Relaxed structures from a DFT study of Si substituting for Al at the coincidence interface of NiAl(110) with O-terminated α-quartz SiO2(0001)

They can include metastable forms and reference structures, such as a clean host or a free molecule. Learned potentials proposed many of the starting structures, and made any amorphous part.

A slab (Al91Ni92O96Si41, net moment 2 μB), relaxed in r2SCAN with the first 54 atoms held:
320
Lattice="8.5906 0 0 0 20.2483 0 0 0 36.5" pbc="T T F"
Si 1.721 12.199 15.049
O 2.204 10.683 15.067
Si 1.805 7.101 15.336
Si 5.924 9.851 15.316
Si 1.688 17.089 15.341
Si 6.051 14.707 15.378
Si 6.151 19.43 15.353
Si 1.35 2.234 15.541
Si 5.831 4.633 15.468
O 5.475 0.411 16.125
O 1.165 8.38 16.137
O 6.087 8.532 16.229
O 5.422 11.062 16.289
O 6.557 13.489 16.318
O 2.344 15.921 16.283
O 1.01 3.581 16.354
O 2.326 6.003 16.386
O 5.229 15.69 16.383
O 0.728 17.831 16.438
O 6.41 18.176 16.367
O 6.87 3.853 16.504
Al 2.36 9.73 16.47
O 1.416 0.973 16.603
O 4.889 5.296 16.65
O 1.46 12.817 16.575
Al 8.49 4.444 17.481
Al 3.287 5 17.531
Al 5.874 12.322 17.498
Al 5.809 16.915 17.548
Al 3.006 16.685 17.829
Al 0.069 16.781 17.811
Al 0.117 0.612 17.944
Al 2.833 0.674 17.907
Al 5.644 0.659 17.853
Al 0.334 8.46 17.875
Al 0.188 12.48 17.932
Al 2.891 12.56 17.924
Ni 1.487 14.754 17.912
Al 5.774 8.43 17.958
Ni 4.417 14.513 18.017
Ni 7.367 14.653 18.017
Al 5.869 4.613 18.116
Ni 4.17 10.477 18.078
Ni 1.561 18.764 18.133
Ni 7.201 18.951 18.122
Ni 7.101 2.482 18.219
Ni 1.925 3.15 18.195
Ni 1.363 6.28 18.234
Ni 4.206 18.799 18.171
Ni 4.3 2.659 18.31
Ni 7.466 6.517 18.319
Ni 7.521 10.481 18.267
Ni 2.962 8.428 18.371
Ni 1.549 10.507 18.466
O 3.62 18.618 6.503
O 4.513 12.818 6.593
O 8.093 16.007 6.605
O 0.292 10.147 6.722
O 0.009 0.393 6.843
O 4.612 2.855 6.845
O 8.556 5.291 6.85
O 4.348 7.271 6.869
O 5.251 11.877 7.676
O 0.922 4.362 7.765
O 5.013 16.924 7.788
O 0.911 19.723 7.816
O 5.272 1.83 7.906
O 0.966 9.303 7.921
Si 7.526 16.324 8.049
Si 3.849 18.122 8.016
O 5.216 6.63 8.069
Si 4.049 12.87 8.143
Si 8.336 10.336 8.233
O 6.292 17.476 8.171
Si 8.287 0.368 8.429
Si 4.066 2.82 8.366
Si 8.296 5.2 8.441
Si 3.97 7.628 8.401
O 2.628 12.287 8.579
O 6.916 9.771 8.678
O 6.962 14.955 8.742
O 2.579 17.402 8.698
O 2.62 2.279 8.757
O 7.056 4.421 9.073
O 2.667 7.041 9.103
O 4.365 9.041 9.065
O 0.115 11.643 9.106
O 4.423 14.099 9.107
O 8.552 17.045 9.09
O 4.403 19.228 9.071
O 7.015 19.919 9.057
O 0.128 1.599 9.385
O 4.447 3.979 9.425
O 0.092 6.423 9.422
Si 5.734 9.573 9.749
Si 1.529 12.128 9.748
Si 5.807 14.618 9.795
Si 1.382 17.335 9.763
Si 5.695 19.638 9.929
Si 1.565 2.074 9.953
Si 5.846 4.386 10.131
Si 1.426 6.998 10.13
O 5.403 10.953 10.513
O 1.347 13.518 10.525
O 1.287 18.725 10.611
O 5.352 0.792 10.682
O 1.101 8.476 10.689
O 5.471 15.912 10.691
O 1.327 3.46 10.762
O 5.668 5.837 10.816
O 6.233 8.46 10.813
O 2.007 10.986 10.79
O 6.307 13.432 10.779
O 1.712 16.149 10.815
O 2.147 0.959 10.963
O 6 18.515 11.057
O 6.157 3.274 11.269
O 1.823 5.998 11.355
Si 1.654 9.666 11.636
Si 5.829 12.111 11.555
Si 1.588 14.736 11.551
Si 6.063 7.129 11.69
Si 5.788 17.074 11.746
Si 1.778 19.813 11.689
Si 5.725 1.823 11.849
Si 1.516 4.524 11.953
O 3.014 9.156 12.33
O 2.977 14.538 12.372
O 7.461 6.893 12.469
O 7.064 11.631 12.461
O 4.531 12.422 12.475
O 0.285 14.746 12.534
O 3.07 19.315 12.512
O 7.151 16.767 12.577
O 4.382 2.006 12.743
O 0.517 10.004 12.728
O 4.487 17.105 12.73
O 0.581 20.116 12.73
O 6.929 1.279 12.767
O 0.125 4.592 12.814
O 4.872 7.339 12.763
O 2.749 4.112 12.925
Si 3.886 13.626 13.338
Si 3.948 8.472 13.431
Si 8.174 15.881 13.443
Si 8.121 11.024 13.493
Si 3.876 18.368 13.533
Si 8.122 0.66 13.641
Si 8.047 5.869 13.561
Si 3.683 3.058 13.719
O 0.822 16.733 14.042
O 4.851 9.607 14.132
O 5.102 14.36 14.113
O 5.176 19.108 14.118
O 0.358 12.251 14.18
O 0.23 1.9 14.435
O 0.664 6.548 14.374
O 4.873 3.827 14.5
O 2.901 13.115 14.499
O 6.825 5.526 14.576
O 3.068 7.731 14.57
O 7.354 10.218 14.66
O 7.588 19.859 14.745
O 2.796 2.309 14.84
O 7.402 15.331 14.755
O 2.925 17.975 14.787
Ni 7.176 16.69 19.719
Ni 4.481 12.613 19.768
Ni 7.212 12.614 19.826
Ni 1.525 16.649 19.845
Ni 4.454 16.678 19.775
Ni 7.221 0.532 19.927
Al 0.12 14.619 19.903
Al 2.966 14.635 19.872
Al 5.85 14.644 19.901
Ni 1.517 0.437 19.987
Ni 4.36 0.493 19.994
Al 0.157 2.54 19.963
Ni 7.338 4.53 20.025
Ni 4.301 4.555 20.019
Al 5.812 6.528 20.04
Al 2.989 6.611 20.007
Ni 7.273 8.546 19.994
Al 5.837 10.587 19.981
Ni 1.553 12.592 20.019
Al 0.062 18.698 19.987
Al 5.8 18.742 19.992
Al 5.796 2.545 20.131
Ni 1.556 4.576 20.14
Ni 4.518 8.578 20.127
Al 2.92 18.689 20.058
Al 2.914 2.48 20.178
Al 0.157 6.569 20.218
Ni 1.478 8.593 20.245
Al 0.076 10.595 20.238
Al 3.061 10.556 20.168
Ni 1.548 14.633 21.884
Ni 7.24 14.643 21.92
Ni 4.417 14.655 21.898
Al 0.069 16.653 21.895
Al 2.979 16.653 21.899
Al 5.832 16.672 21.907
Al 0.077 0.472 22.002
Al 2.946 0.46 22.05
Al 5.823 0.474 22.023
Ni 7.282 2.494 22.034
Al 0.079 12.638 22.011
Al 3.019 12.632 21.994
Al 5.82 12.635 21.954
Ni 1.49 18.679 22.013
Ni 4.402 18.68 22.002
Ni 7.244 18.694 22.01
Ni 1.483 2.495 22.088
Ni 4.389 2.5 22.094
Al 0.102 4.527 22.117
Al 2.963 4.53 22.124
Al 5.831 4.52 22.073
Ni 4.408 6.538 22.052
Ni 7.231 6.524 22.096
Ni 1.587 6.557 22.139
Al 2.998 8.569 22.131
Al 5.865 8.561 22.103
Ni 1.571 10.608 22.135
Ni 4.456 10.595 22.108
Ni 7.203 10.623 22.111
Al 0.076 8.571 22.155
Al 0.107 14.64 23.944
Al 2.966 14.643 23.948
Ni 1.544 16.66 23.896
Ni 1.508 0.495 24.046
Ni 1.561 12.607 24.024
Ni 7.219 12.631 24.044
Al 5.821 14.655 23.962
Ni 4.398 16.684 23.973
Ni 7.234 16.667 23.981
Al 0.098 18.695 24.018
Al 2.942 18.699 24.015
Al 5.821 18.692 24.031
Ni 4.403 0.472 24.054
Ni 7.25 0.464 24.053
Al 0.084 2.513 24.104
Al 2.953 2.502 24.095
Al 5.84 2.489 24.101
Ni 4.417 4.503 24.132
Al 0.1 6.55 24.129
Al 2.997 6.544 24.146
Al 5.82 6.54 24.139
Ni 4.42 8.566 24.126
Ni 7.261 8.573 24.149
Al 0.095 10.602 24.096
Al 2.989 10.597 24.104
Al 5.835 10.606 24.125
Ni 4.419 12.62 24.09
Ni 1.528 4.543 24.154
Ni 7.251 4.529 24.163
Ni 1.538 8.577 24.162
Ni 4.349 14.679 25.949
Al 0.191 16.661 25.902
Al 2.945 0.48 26.049
Al 0.093 12.629 25.994
Ni 1.536 14.616 25.981
Ni 7.3 14.674 25.952
Al 2.913 16.673 25.974
Ni 4.332 18.695 26.012
Ni 7.303 18.665 26.019
Al 5.832 0.41 26.102
Al 0.105 0.478 26.056
Ni 1.531 2.507 26.102
Ni 4.399 2.476 26.116
Ni 7.255 2.495 26.119
Al 2.976 4.516 26.147
Ni 1.568 6.562 26.128
Ni 7.241 6.555 26.136
Al 2.991 8.587 26.135
Al 5.818 8.584 26.139
Ni 1.527 10.595 26.098
Ni 4.408 10.613 26.09
Ni 7.263 10.609 26.102
Al 2.994 12.618 26.107
Al 5.769 16.665 26.066
Ni 1.521 18.716 26.075
Al 0.106 4.549 26.188
Al 5.818 4.523 26.183
Ni 4.399 6.554 26.201
Al 0.102 8.549 26.183
Al 5.783 12.709 26.201
Ni 7.441 16.655 27.774
Ni 1.48 12.647 27.921
Ni 7.351 12.617 27.94
Ni 5.859 14.74 27.943
Ni 1.549 0.459 27.985
Ni 4.346 0.473 28.018
Ni 7.302 0.507 28.012
Ni 4.202 16.598 27.961
Ni 1.48 16.682 28.045
Ni 5.791 18.542 27.967
Ni 1.573 4.483 28.069
Ni 0.119 6.473 28.104
Ni 1.573 8.637 28.087
Ni 4.386 8.668 28.072
Ni 7.24 8.656 28.088
Al 0.067 14.598 28.125
Al 2.99 14.581 28.069
Al 0.121 2.482 28.222
Al 2.964 2.485 28.234
Al 5.817 2.458 28.164
Ni 7.25 4.49 28.156
Ni 4.362 4.572 28.166
Al 5.902 6.652 28.225
Al 0.117 10.658 28.212
Al 2.954 10.68 28.161
Al 5.845 10.654 28.151
Al 3.016 18.684 28.157
Al 0.045 18.761 28.159
Al 2.88 6.586 28.271
Al 5.943 16.718 29.551
Al 5.855 20.011 29.687
Al 0.102 8 29.788
Si 8.54 16.675 29.793
Al 5.823 4.547 29.997

A slab (Al91Ni92O96Si41, net moment 1.9 μB), relaxed in r2SCAN with the first 54 atoms held:
320
Lattice="8.5906 0 0 0 20.2483 0 0 0 36.5" pbc="T T F"
Si 1.721 12.199 15.049
O 2.204 10.683 15.067
Si 1.805 7.101 15.336
Si 5.924 9.851 15.316
Si 1.688 17.089 15.341
Si 6.051 14.707 15.378
Si 6.151 19.43 15.353
Si 1.35 2.234 15.541
Si 5.831 4.633 15.468
O 5.475 0.411 16.125
O 1.165 8.38 16.137
O 6.087 8.532 16.229
O 5.422 11.062 16.289
O 6.557 13.489 16.318
O 2.344 15.921 16.283
O 1.01 3.581 16.354
O 2.326 6.003 16.386
O 5.229 15.69 16.383
O 0.728 17.831 16.438
O 6.41 18.176 16.367
O 6.87 3.853 16.504
Al 2.36 9.73 16.47
O 1.416 0.973 16.603
O 4.889 5.296 16.65
O 1.46 12.817 16.575
Al 8.49 4.444 17.481
Al 3.287 5 17.531
Al 5.874 12.322 17.498
Al 5.809 16.915 17.548
Al 3.006 16.685 17.829
Al 0.069 16.781 17.811
Al 0.117 0.612 17.944
Al 2.833 0.674 17.907
Al 5.644 0.659 17.853
Al 0.334 8.46 17.875
Al 0.188 12.48 17.932
Al 2.891 12.56 17.924
Ni 1.487 14.754 17.912
Al 5.774 8.43 17.958
Ni 4.417 14.513 18.017
Ni 7.367 14.653 18.017
Al 5.869 4.613 18.116
Ni 4.17 10.477 18.078
Ni 1.561 18.764 18.133
Ni 7.201 18.951 18.122
Ni 7.101 2.482 18.219
Ni 1.925 3.15 18.195
Ni 1.363 6.28 18.234
Ni 4.206 18.799 18.171
Ni 4.3 2.659 18.31
Ni 7.466 6.517 18.319
Ni 7.521 10.481 18.267
Ni 2.962 8.428 18.371
Ni 1.549 10.507 18.466
O 3.619 18.617 6.503
O 4.514 12.818 6.594
O 8.093 16.005 6.605
O 0.29 10.149 6.721
O 0.008 0.393 6.843
O 4.613 2.854 6.846
O 8.556 5.292 6.849
O 4.349 7.269 6.87
O 5.252 11.877 7.678
O 0.922 4.362 7.765
O 5.014 16.924 7.787
O 0.911 19.724 7.816
O 5.273 1.83 7.907
O 0.965 9.304 7.918
Si 7.527 16.323 8.05
Si 3.85 18.122 8.016
O 5.217 6.63 8.07
Si 4.05 12.869 8.143
Si 8.335 10.337 8.232
O 6.293 17.476 8.17
Si 8.287 0.369 8.429
Si 4.067 2.82 8.366
Si 8.296 5.2 8.44
Si 3.971 7.627 8.402
O 2.629 12.287 8.579
O 6.916 9.771 8.678
O 6.962 14.954 8.742
O 2.581 17.402 8.699
O 2.621 2.279 8.757
O 7.056 4.423 9.072
O 2.668 7.04 9.104
O 4.365 9.041 9.066
O 0.115 11.643 9.105
O 4.423 14.099 9.107
O 8.554 17.044 9.089
O 4.404 19.228 9.07
O 7.016 19.92 9.058
O 0.129 1.6 9.385
O 4.447 3.979 9.425
O 0.092 6.423 9.421
Si 5.734 9.573 9.749
Si 1.529 12.128 9.747
Si 5.807 14.618 9.796
Si 1.383 17.335 9.763
Si 5.695 19.638 9.929
Si 1.565 2.074 9.953
Si 5.846 4.386 10.131
Si 1.427 6.998 10.13
O 5.403 10.953 10.513
O 1.347 13.518 10.525
O 1.288 18.725 10.61
O 5.352 0.792 10.682
O 1.101 8.477 10.688
O 5.47 15.913 10.69
O 1.327 3.461 10.762
O 5.669 5.838 10.816
O 6.233 8.461 10.814
O 2.006 10.987 10.79
O 6.307 13.432 10.78
O 1.713 16.149 10.815
O 2.147 0.959 10.963
O 5.999 18.515 11.058
O 6.157 3.275 11.268
O 1.823 5.999 11.356
Si 1.655 9.666 11.636
Si 5.829 12.111 11.555
Si 1.589 14.736 11.551
Si 6.063 7.13 11.69
Si 5.788 17.074 11.747
Si 1.777 19.813 11.689
Si 5.725 1.824 11.849
Si 1.515 4.524 11.953
O 3.014 9.156 12.33
O 2.978 14.537 12.372
O 7.461 6.893 12.469
O 7.064 11.631 12.46
O 4.531 12.422 12.476
O 0.285 14.746 12.534
O 3.07 19.315 12.512
O 7.15 16.767 12.577
O 4.381 2.006 12.743
O 0.517 10.003 12.729
O 4.487 17.105 12.73
O 0.581 20.116 12.73
O 6.929 1.28 12.767
O 0.125 4.592 12.814
O 4.872 7.339 12.763
O 2.749 4.113 12.926
Si 3.886 13.626 13.338
Si 3.948 8.472 13.431
Si 8.174 15.881 13.443
Si 8.122 11.023 13.493
Si 3.876 18.369 13.533
Si 8.121 0.66 13.641
Si 8.047 5.869 13.561
Si 3.683 3.058 13.719
O 0.822 16.733 14.042
O 4.851 9.607 14.132
O 5.102 14.36 14.114
O 5.176 19.108 14.118
O 0.359 12.251 14.18
O 0.23 1.899 14.435
O 0.664 6.548 14.374
O 4.873 3.827 14.5
O 2.901 13.115 14.5
O 6.825 5.526 14.576
O 3.068 7.731 14.569
O 7.354 10.218 14.66
O 7.588 19.859 14.744
O 2.796 2.309 14.84
O 7.402 15.331 14.755
O 2.925 17.975 14.787
Ni 7.176 16.691 19.719
Ni 4.482 12.613 19.767
Ni 7.213 12.614 19.828
Ni 1.524 16.649 19.847
Ni 4.454 16.679 19.779
Ni 7.221 0.533 19.925
Al 0.118 14.62 19.903
Al 2.966 14.635 19.873
Al 5.85 14.644 19.901
Ni 1.516 0.436 19.987
Ni 4.359 0.492 19.991
Al 0.157 2.541 19.962
Ni 7.338 4.529 20.027
Ni 4.302 4.555 20.022
Al 5.813 6.529 20.04
Al 2.99 6.612 20.007
Ni 7.273 8.547 19.997
Al 5.837 10.587 19.982
Ni 1.553 12.592 20.019
Al 0.061 18.698 19.986
Al 5.801 18.742 19.991
Al 5.795 2.545 20.13
Ni 1.558 4.577 20.14
Ni 4.519 8.579 20.128
Al 2.918 18.688 20.057
Al 2.914 2.48 20.177
Al 0.157 6.57 20.218
Ni 1.48 8.594 20.246
Al 0.077 10.594 20.238
Al 3.062 10.557 20.168
Ni 1.545 14.635 21.883
Ni 7.236 14.641 21.924
Ni 4.42 14.656 21.899
Al 0.063 16.653 21.898
Al 2.979 16.654 21.903
Al 5.832 16.672 21.912
Al 0.076 0.474 22.001
Al 2.943 0.461 22.045
Al 5.824 0.476 22.016
Ni 7.283 2.5 22.03
Al 0.079 12.638 22.011
Al 3.02 12.633 21.993
Al 5.82 12.634 21.956
Ni 1.483 18.677 22.014
Ni 4.405 18.681 21.995
Ni 7.244 18.694 22.011
Ni 1.482 2.496 22.087
Ni 4.389 2.498 22.096
Al 0.105 4.528 22.117
Al 2.964 4.53 22.126
Al 5.83 4.521 22.074
Ni 4.409 6.537 22.052
Ni 7.233 6.525 22.097
Ni 1.59 6.556 22.136
Al 3 8.568 22.131
Al 5.866 8.56 22.105
Ni 1.573 10.608 22.136
Ni 4.458 10.594 22.111
Ni 7.204 10.62 22.113
Al 0.079 8.571 22.156
Al 0.101 14.643 23.937
Al 2.971 14.648 23.941
Ni 1.533 16.666 23.899
Ni 1.505 0.493 24.046
Ni 4.405 0.48 24.039
Ni 7.249 0.475 24.045
Ni 1.562 12.61 24.02
Ni 7.221 12.627 24.042
Al 5.811 14.657 23.973
Ni 4.406 16.689 23.983
Ni 7.224 16.669 24.001
Al 0.087 18.696 24.024
Al 2.942 18.702 23.997
Al 5.824 18.694 24.027
Al 0.086 2.514 24.104
Al 2.95 2.503 24.095
Al 5.841 2.493 24.098
Ni 4.417 4.504 24.136
Al 2.998 6.544 24.148
Al 5.822 6.541 24.14
Al 0.104 6.551 24.127
Ni 4.419 8.566 24.127
Ni 7.263 8.574 24.148
Al 0.1 10.602 24.1
Al 2.991 10.598 24.105
Al 5.837 10.606 24.131
Ni 4.42 12.622 24.09
Ni 1.528 4.544 24.154
Ni 7.254 4.534 24.159
Ni 1.544 8.576 24.16
Ni 7.298 14.672 25.935
Al 0.171 16.665 25.916
Al 2.951 0.477 26.042
Al 0.105 12.628 26
Ni 1.538 14.627 25.956
Ni 4.311 14.675 25.987
Al 2.913 16.685 25.954
Ni 4.335 18.7 25.975
Ni 7.28 18.654 26.039
Al 5.827 0.41 26.092
Al 0.101 0.474 26.057
Ni 1.532 2.498 26.106
Ni 4.4 2.477 26.112
Ni 7.255 2.489 26.117
Ni 1.565 6.561 26.128
Ni 7.25 6.554 26.132
Al 2.994 8.583 26.139
Al 5.823 8.584 26.14
Ni 1.542 10.608 26.109
Ni 4.408 10.619 26.1
Ni 7.27 10.612 26.106
Al 3.003 12.621 26.105
Al 5.765 16.647 26.12
Ni 1.536 18.713 26.052
Al 0.107 4.543 26.187
Al 2.974 4.514 26.15
Al 5.823 4.521 26.184
Ni 4.403 6.551 26.203
Al 0.108 8.555 26.18
Al 5.791 12.71 26.199
Ni 7.362 12.604 27.943
Ni 1.532 12.69 27.94
Ni 5.905 14.752 27.948
Ni 7.474 16.674 27.856
Ni 1.57 0.445 27.982
Ni 4.353 0.454 28.013
Ni 7.279 0.467 28.013
Si 2.864 14.598 27.952
Ni 4.112 16.453 28.003
Ni 1.49 16.633 28.021
Ni 5.725 18.479 27.956
Ni 1.568 4.467 28.072
Ni 0.119 6.46 28.106
Ni 1.569 8.626 28.09
Ni 4.396 8.655 28.074
Ni 7.253 8.653 28.088
Al 0.043 14.594 28.058
Al 3.044 18.64 28.142
Al 0.088 18.762 28.096
Al 5.819 2.441 28.162
Al 0.118 2.451 28.218
Al 2.97 2.473 28.232
Ni 7.259 4.468 28.155
Ni 4.365 4.563 28.167
Al 5.916 6.642 28.222
Al 5.854 10.646 28.154
Al 0.138 10.666 28.213
Al 2.959 10.654 28.162
Al 2.88 6.575 28.269
Al 5.859 16.703 29.557
Al 5.845 19.939 29.685
Al 0.102 7.984 29.794
Al 5.83 4.534 29.992
Al 8.582 16.698 29.956

A slab (Al91Ni92O96Si41, net moment 1.9 μB), relaxed in r2SCAN with the first 54 atoms held:
320
Lattice="8.5906 0 0 0 20.2483 0 0 0 36.5" pbc="T T F"
Si 1.721 12.199 15.049
O 2.204 10.683 15.067
Si 1.805 7.101 15.336
Si 5.924 9.851 15.316
Si 1.688 17.089 15.341
Si 6.051 14.707 15.378
Si 6.151 19.43 15.353
Si 1.35 2.234 15.541
Si 5.831 4.633 15.468
O 5.475 0.411 16.125
O 1.165 8.38 16.137
O 6.087 8.532 16.229
O 5.422 11.062 16.289
O 6.557 13.489 16.318
O 2.344 15.921 16.283
O 1.01 3.581 16.354
O 2.326 6.003 16.386
O 5.229 15.69 16.383
O 0.728 17.831 16.438
O 6.41 18.176 16.367
O 6.87 3.853 16.504
Al 2.36 9.73 16.47
O 1.416 0.973 16.603
O 4.889 5.296 16.65
O 1.46 12.817 16.575
Al 8.49 4.444 17.481
Al 3.287 5 17.531
Al 5.874 12.322 17.498
Al 5.809 16.915 17.548
Al 3.006 16.685 17.829
Al 0.069 16.781 17.811
Al 0.117 0.612 17.944
Al 2.833 0.674 17.907
Al 5.644 0.659 17.853
Al 0.334 8.46 17.875
Al 0.188 12.48 17.932
Al 2.891 12.56 17.924
Ni 1.487 14.754 17.912
Al 5.774 8.43 17.958
Ni 4.417 14.513 18.017
Ni 7.367 14.653 18.017
Al 5.869 4.613 18.116
Ni 4.17 10.477 18.078
Ni 1.561 18.764 18.133
Ni 7.201 18.951 18.122
Ni 7.101 2.482 18.219
Ni 1.925 3.15 18.195
Ni 1.363 6.28 18.234
Ni 4.206 18.799 18.171
Ni 4.3 2.659 18.31
Ni 7.466 6.517 18.319
Ni 7.521 10.481 18.267
Ni 2.962 8.428 18.371
Ni 1.549 10.507 18.466
O 3.619 18.617 6.503
O 4.516 12.816 6.595
O 8.094 16.004 6.605
O 0.289 10.151 6.719
O 0.008 0.394 6.843
O 4.613 2.854 6.846
O 8.557 5.292 6.85
O 4.349 7.268 6.871
O 5.252 11.876 7.681
O 0.922 4.362 7.765
O 5.014 16.924 7.787
O 0.911 19.724 7.816
O 5.273 1.83 7.907
O 0.964 9.305 7.915
Si 7.527 16.323 8.049
Si 3.85 18.122 8.016
O 5.218 6.63 8.071
Si 4.05 12.869 8.144
Si 8.335 10.338 8.231
O 6.293 17.476 8.169
Si 8.287 0.369 8.429
Si 4.067 2.82 8.366
Si 8.296 5.201 8.44
Si 3.971 7.626 8.403
O 2.628 12.287 8.579
O 6.916 9.771 8.678
O 6.961 14.954 8.742
O 2.581 17.401 8.699
O 2.621 2.279 8.757
O 7.056 4.423 9.072
O 2.669 7.04 9.105
O 4.365 9.041 9.066
O 0.115 11.643 9.105
O 4.423 14.1 9.107
O 8.554 17.043 9.089
O 4.404 19.228 9.07
O 7.016 19.92 9.058
O 0.129 1.601 9.385
O 4.447 3.979 9.425
O 0.093 6.423 9.422
Si 5.734 9.573 9.749
Si 1.529 12.128 9.747
Si 5.807 14.618 9.796
Si 1.383 17.335 9.763
Si 5.695 19.638 9.929
Si 1.565 2.074 9.953
Si 5.845 4.386 10.13
Si 1.427 6.998 10.13
O 5.403 10.953 10.513
O 1.347 13.518 10.524
O 1.288 18.725 10.61
O 5.352 0.792 10.682
O 1.102 8.477 10.688
O 5.47 15.914 10.69
O 1.327 3.461 10.762
O 5.668 5.838 10.816
O 6.234 8.461 10.814
O 2.006 10.987 10.791
O 6.306 13.432 10.78
O 1.713 16.15 10.816
O 2.147 0.959 10.963
O 5.999 18.516 11.058
O 6.157 3.275 11.268
O 1.823 5.999 11.357
Si 1.655 9.666 11.636
Si 5.829 12.111 11.555
Si 1.589 14.736 11.551
Si 6.063 7.13 11.69
Si 5.788 17.074 11.747
Si 1.777 19.813 11.689
Si 5.725 1.824 11.849
Si 1.516 4.524 11.953
O 3.014 9.156 12.33
O 2.978 14.537 12.372
O 7.461 6.892 12.469
O 7.064 11.632 12.46
O 4.531 12.421 12.476
O 0.285 14.746 12.535
O 3.07 19.315 12.512
O 7.151 16.767 12.577
O 4.382 2.006 12.743
O 0.517 10.003 12.728
O 4.487 17.105 12.73
O 0.581 20.116 12.73
O 6.929 1.28 12.766
O 0.125 4.592 12.815
O 4.872 7.339 12.763
O 2.749 4.113 12.926
Si 3.886 13.626 13.338
Si 3.948 8.472 13.431
Si 8.174 15.881 13.443
Si 8.122 11.023 13.493
Si 3.876 18.369 13.533
Si 8.121 0.66 13.641
Si 8.047 5.869 13.561
Si 3.683 3.058 13.72
O 0.822 16.733 14.042
O 4.851 9.607 14.132
O 5.102 14.36 14.114
O 5.176 19.108 14.118
O 0.359 12.251 14.18
O 0.23 1.899 14.435
O 0.664 6.548 14.374
O 4.874 3.827 14.5
O 2.901 13.115 14.5
O 6.825 5.527 14.576
O 3.068 7.731 14.57
O 7.354 10.218 14.66
O 7.587 19.859 14.744
O 2.796 2.309 14.84
O 7.402 15.331 14.755
O 2.925 17.975 14.787
Ni 7.175 16.69 19.719
Ni 4.48 12.614 19.77
Ni 7.213 12.614 19.827
Ni 1.525 16.651 19.848
Ni 4.453 16.679 19.779
Ni 7.221 0.532 19.927
Al 0.118 14.622 19.903
Al 2.965 14.636 19.872
Al 5.85 14.645 19.901
Ni 1.516 0.438 19.989
Ni 4.36 0.493 19.993
Al 0.157 2.54 19.962
Ni 7.339 4.529 20.026
Ni 4.301 4.556 20.019
Al 5.813 6.529 20.04
Al 2.991 6.612 20.007
Ni 7.275 8.548 19.995
Al 5.837 10.588 19.98
Ni 1.552 12.593 20.019
Al 0.061 18.698 19.987
Al 5.801 18.743 19.992
Al 5.796 2.545 20.131
Ni 1.558 4.577 20.138
Ni 4.519 8.58 20.125
Al 2.919 18.69 20.059
Al 2.915 2.48 20.177
Al 0.157 6.57 20.217
Ni 1.48 8.593 20.246
Al 0.079 10.596 20.237
Al 3.06 10.557 20.168
Ni 1.544 14.636 21.886
Ni 7.239 14.643 21.923
Ni 4.414 14.656 21.896
Al 0.064 16.655 21.898
Al 2.976 16.655 21.905
Al 5.832 16.673 21.911
Al 0.076 0.474 22.003
Al 2.946 0.46 22.05
Al 5.823 0.476 22.021
Ni 7.282 2.5 22.033
Al 0.078 12.639 22.013
Al 3.017 12.633 21.996
Al 5.82 12.634 21.953
Ni 1.486 18.678 22.016
Ni 4.403 18.681 22
Ni 7.243 18.696 22.013
Ni 1.484 2.495 22.087
Ni 4.39 2.5 22.095
Al 0.106 4.527 22.116
Al 2.965 4.53 22.122
Al 5.83 4.521 22.07
Ni 4.409 6.542 22.053
Ni 7.236 6.526 22.097
Ni 1.59 6.556 22.136
Al 2.998 8.57 22.131
Al 5.868 8.562 22.1
Ni 1.572 10.61 22.138
Ni 4.455 10.597 22.106
Ni 7.207 10.622 22.104
Al 0.082 8.571 22.155
Al 0.101 14.64 23.948
Al 2.964 14.644 23.948
Ni 1.532 16.662 23.904
Ni 1.506 0.491 24.047
Ni 7.249 0.472 24.05
Ni 1.554 12.607 24.029
Ni 7.218 12.628 24.043
Al 5.814 14.657 23.957
Ni 4.402 16.683 23.977
Ni 7.229 16.67 23.996
Al 0.091 18.695 24.023
Al 2.944 18.698 24.007
Al 5.819 18.693 24.034
Ni 4.405 0.473 24.052
Al 0.086 2.514 24.103
Al 2.953 2.5 24.095
Al 5.841 2.49 24.101
Ni 4.417 4.499 24.129
Al 0.11 6.549 24.131
Al 2.999 6.545 24.146
Al 5.82 6.538 24.13
Ni 4.42 8.568 24.119
Ni 7.275 8.567 24.144
Al 0.096 10.6 24.099
Al 2.992 10.599 24.107
Al 5.84 10.604 24.114
Ni 4.42 12.62 24.088
Ni 1.534 4.541 24.151
Ni 7.253 4.531 24.154
Ni 1.54 8.577 24.169
Ni 7.272 14.672 25.94
Al 0.171 16.657 25.925
Al 2.948 0.481 26.049
Al 0.075 12.623 26.009
Ni 1.531 14.616 25.974
Ni 4.348 14.682 25.955
Al 2.905 16.671 25.961
Ni 4.327 18.692 26.008
Ni 7.294 18.66 26.029
Al 5.829 0.411 26.104
Al 0.103 0.483 26.057
Ni 1.532 2.511 26.105
Ni 4.399 2.48 26.115
Ni 7.258 2.496 26.117
Al 2.979 4.521 26.149
Ni 7.234 6.549 26.117
Ni 1.586 6.567 26.135
Al 3.009 8.594 26.142
Al 5.826 8.578 26.11
Ni 1.532 10.592 26.098
Ni 4.435 10.622 26.095
Ni 7.257 10.599 26.103
Al 2.989 12.623 26.102
Al 5.78 16.665 26.094
Ni 1.529 18.716 26.056
Al 5.821 4.522 26.18
Al 0.11 4.555 26.18
Ni 4.409 6.557 26.198
Al 0.105 8.54 26.209
Al 5.776 12.709 26.201
Ni 1.474 12.639 27.926
Ni 5.865 14.764 27.95
Ni 4.175 16.588 27.948
Ni 7.459 16.661 27.856
Ni 1.556 0.468 27.984
Ni 4.346 0.481 28.021
Ni 7.294 0.501 28.02
Si 5.864 10.652 28.045
Ni 7.297 12.536 27.976
Ni 1.482 16.67 28.029
Ni 5.783 18.538 27.964
Ni 1.564 4.509 28.067
Ni 7.263 4.497 28.15
Ni 0.103 6.513 28.084
Ni 1.619 8.658 28.098
Ni 4.451 8.749 28.073
Ni 7.179 8.729 28.096
Al 0.028 14.564 28.059
Al 2.968 14.574 28.075
Al 0.068 18.77 28.103
Al 0.122 2.485 28.22
Al 2.964 2.502 28.232
Al 5.82 2.466 28.163
Ni 4.368 4.589 28.167
Al 5.922 6.664 28.216
Al 0.143 10.649 28.21
Al 2.984 10.718 28.151
Al 3.017 18.683 28.162
Al 2.906 6.608 28.269
Al 5.859 16.727 29.567
Al 5.843 19.996 29.695
Al 0.092 8.038 29.759
Al 8.585 16.667 29.949
Al 5.836 4.564 29.988
